Relaxed crystal structures

FeCo2B (Pnma), relaxed in revTPSS:
{"group": "Pnma", "cell": {"a": 5.214, "b": 6.476, "c": 4.367}, "sites": [["Fe", "4c", 0.0203, 0.25, 0.8762], ["Co", "8d", 0.1818, 0.0542, 0.3509], ["B", "4c", 0.8868, 0.25, 0.4221]]}

FeCoB (P4/mbm), relaxed in revTPSS:
{"group": "P4/mbm", "cell": {"a": 4.998, "c": 4.128}, "sites": [["Fe", "4g", 0.1648, 0.6648, 0], ["Co", "4h", 0.3345, 0.8345, 0.5], ["B", "4e", 0, 0, 0.2548]]}

Lu2Fe3Co4B3 (P6/mmm), relaxed in r2SCAN:
{"group": "P6/mmm", "cell": {"a": 4.99, "c": 12.821}, "sites": [["Lu", "1a", 0, 0, 0], ["Lu", "1b", 0, 0, 0.5], ["Lu", "2e", 0, 0, 0.2703], ["Co", "2c", "1/3", "2/3", 0], ["Fe", "6i", 0.5, 0, 0.1549], ["Co", "6i", 0.5, 0, 0.3872], ["B", "2d", "1/3", "2/3", 0.5], ["B", "4h", "1/3", "2/3", 0.2747]]}
